Relaxed point defects in ScPd4In3 (I4/mmm)

Each is one defect in a periodic cell, named by the atoms that it adds and removes. Nearby atoms may have rearranged, and its site needn't be the most stable one. Unless it was free, the lattice is the bulk crystal's, which may come from another functional.

One interstitial H atom (HIn15Pd20Sc5), relaxed in r2SCAN with the lattice free:
41
Lattice="6.9274 -2.2954 -6.615 2.3088 6.8849 -6.615 2.3088 6.8849 6.615" pbc="T T T"
Pd 6.996 4.584 -8.305
Pd 9.234 6.896 -8.239
Sc 6.95 2.298 -6.618
In 4.735 4.586 -6.618
Sc 6.929 6.882 -6.618
In 9.123 9.178 -6.618
Pd 6.919 0 -5
Pd 4.615 2.31 -4.99
Pd 4.624 6.868 -4.998
Pd 9.234 6.896 -4.998
Pd 9.243 11.454 -4.99
Pd 6.996 4.584 -4.931
Pd 6.862 9.18 -4.931
Pd 2.311 4.587 -4.823
In 4.62 -0.003 -3.326
In 2.29 2.255 -3.311
In 6.897 2.28 -3.313
In 4.653 4.599 -3.309
In 2.333 6.92 -3.311
In 6.929 6.882 -3.296
In 4.598 9.14 -3.311
In 9.206 9.165 -3.309
In 6.962 11.484 -3.313
Pd 4.62 11.472 -1.798
Pd 4.553 2.295 -1.69
Pd 2.311 4.587 -1.685
Pd 2.315 -0.017 -1.623
Pd 6.935 4.569 -1.631
Pd 4.631 6.879 -1.621
Pd 9.228 6.885 -1.621
Pd 6.924 9.195 -1.631
In 2.301 2.299 -0.003
Sc 4.599 4.582 -0.003
In 2.321 6.876 -0.003
In 6.929 6.882 -0.003
Sc 4.62 9.194 -0.003
H 4.62 11.472 -0.003
Sc 4.62 13.75 -0.003
Pd 4.631 6.879 1.615
Pd 2.311 4.587 1.679
In 2.333 6.92 3.304
